Relaxed structures: AlAs0.25P0.75/AlAs0.625P0.375 on AlAs0.625P0.375(001)

Each layer is strained to the substrate's lattice, and an alloy is one quasirandom cell.

Bulk AlAs0.25P0.75, strained in its (001) plane (16 Al, 4 As and 12 P atoms), relaxed in r2SCAN+rVV10:
32
Lattice="7.9055 0 0 0 7.9055 0 0 0 10.8666" pbc="T T T"
Al 3.955 4.004 0.704
Al 7.903 3.997 0.713
Al 3.994 7.855 0.669
Al 7.863 7.861 0.678
P 1.983 3.975 2.047
P 5.922 3.974 2.05
As 1.982 7.886 2.049
P 5.922 7.884 2.053
Al 2.018 2.019 3.399
Al 5.888 1.979 3.364
Al 5.926 5.926 3.418
Al 1.979 5.889 3.452
P 3.961 1.983 4.768
As 7.898 1.982 4.765
P 3.96 5.922 4.767
P 7.898 5.922 4.764
Al 3.959 3.962 6.111
Al 7.9 4 6.146
Al 0 7.857 6.136
Al 3.953 7.896 6.102
P 1.984 3.975 7.459
P 5.922 3.975 7.459
P 1.984 7.883 7.458
P 5.921 7.882 7.458
Al 5.929 1.982 8.749
Al 1.976 1.976 8.758
Al 1.982 5.929 8.837
Al 5.923 5.922 8.828
As 3.959 1.985 10.178
As 7.899 1.984 10.179
P 3.959 5.921 10.173
P 7.899 5.921 10.174

A superlattice of the two layers (48 Al, 23 As and 25 P atoms), relaxed in r2SCAN:
96
Lattice="7.9055 0 0 0 7.9055 0 0 0 33.0546" pbc="T T T"
Al 3.956 3.999 0.703
Al 7.902 3.956 0.748
Al 3.996 7.859 0.671
Al 7.86 7.902 0.716
P 1.993 3.967 2.061
P 5.913 3.965 2.065
As 1.991 7.894 2.064
P 5.912 7.893 2.071
Al 2.028 2.019 3.418
Al 5.878 1.98 3.386
Al 5.924 5.925 3.422
Al 1.98 5.889 3.455
P 3.961 1.983 4.79
As 7.898 1.982 4.769
P 3.96 5.922 4.771
P 7.898 5.922 4.764
Al 3.959 3.965 6.119
Al 7.9 4.001 6.146
Al 0 7.857 6.136
Al 3.953 7.893 6.109
P 1.982 3.976 7.459
P 5.923 3.976 7.458
P 1.982 7.882 7.458
P 5.923 7.882 7.457
Al 5.93 1.982 8.744
Al 1.976 1.976 8.753
Al 1.982 5.929 8.832
Al 5.924 5.923 8.823
As 3.959 1.984 10.17
As 7.899 1.984 10.17
P 3.959 5.921 10.164
P 7.899 5.92 10.164
Al 3.994 7.855 11.523
Al 7.864 7.86 11.53
Al 3.955 4.004 11.558
Al 7.903 3.998 11.565
P 1.982 3.977 12.899
P 5.924 3.975 12.899
As 1.981 7.884 12.9
P 5.924 7.883 12.9
Al 2.013 2.019 14.242
Al 5.893 1.978 14.205
Al 1.979 5.89 14.301
Al 5.926 5.927 14.264
P 3.963 1.981 15.594
As 7.896 1.981 15.614
P 3.962 5.924 15.613
P 7.896 5.924 15.613
Al 3.954 0.002 16.937
Al 3.964 3.95 16.939
Al 7.895 4.001 16.992
Al -0.001 7.856 16.989
As 1.993 3.966 18.377
As 5.912 3.966 18.397
As 1.993 7.891 18.397
As 5.912 7.892 18.4
Al 1.979 1.986 19.795
Al 5.926 1.982 19.803
Al 2.026 5.918 19.838
Al 5.879 5.922 19.845
As 0.002 1.996 21.226
As 3.951 1.994 21.229
As 0.002 5.91 21.22
P 3.951 5.91 21.226
Al 3.952 3.999 22.644
Al 0.001 7.903 22.614
Al 3.952 7.857 22.571
Al 0 3.957 22.687
P 1.991 3.968 24.007
P 5.915 3.968 24.007
As 1.991 7.892 24.011
As 5.914 7.892 24.011
Al 2.024 2.021 25.364
Al 5.882 2.022 25.366
Al 1.979 5.886 25.408
Al 5.926 5.885 25.41
As 0.002 1.99 26.744
P 3.951 1.992 26.744
P 0.001 5.914 26.741
P 3.951 5.915 26.743
Al 0.005 4.001 28.133
Al 3.948 3.955 28.089
Al 0.001 7.856 28.108
Al 3.952 7.904 28.064
As 1.991 3.968 29.544
As 5.914 3.968 29.523
As 1.991 7.89 29.522
As 5.914 7.891 29.519
Al 1.978 1.971 30.941
Al 5.928 1.982 30.925
Al 2.027 5.934 30.985
Al 5.88 5.924 30.969
As 3.961 1.983 32.36
As 7.897 1.983 32.361
P 3.962 5.923 32.361
As 7.897 5.922 32.357
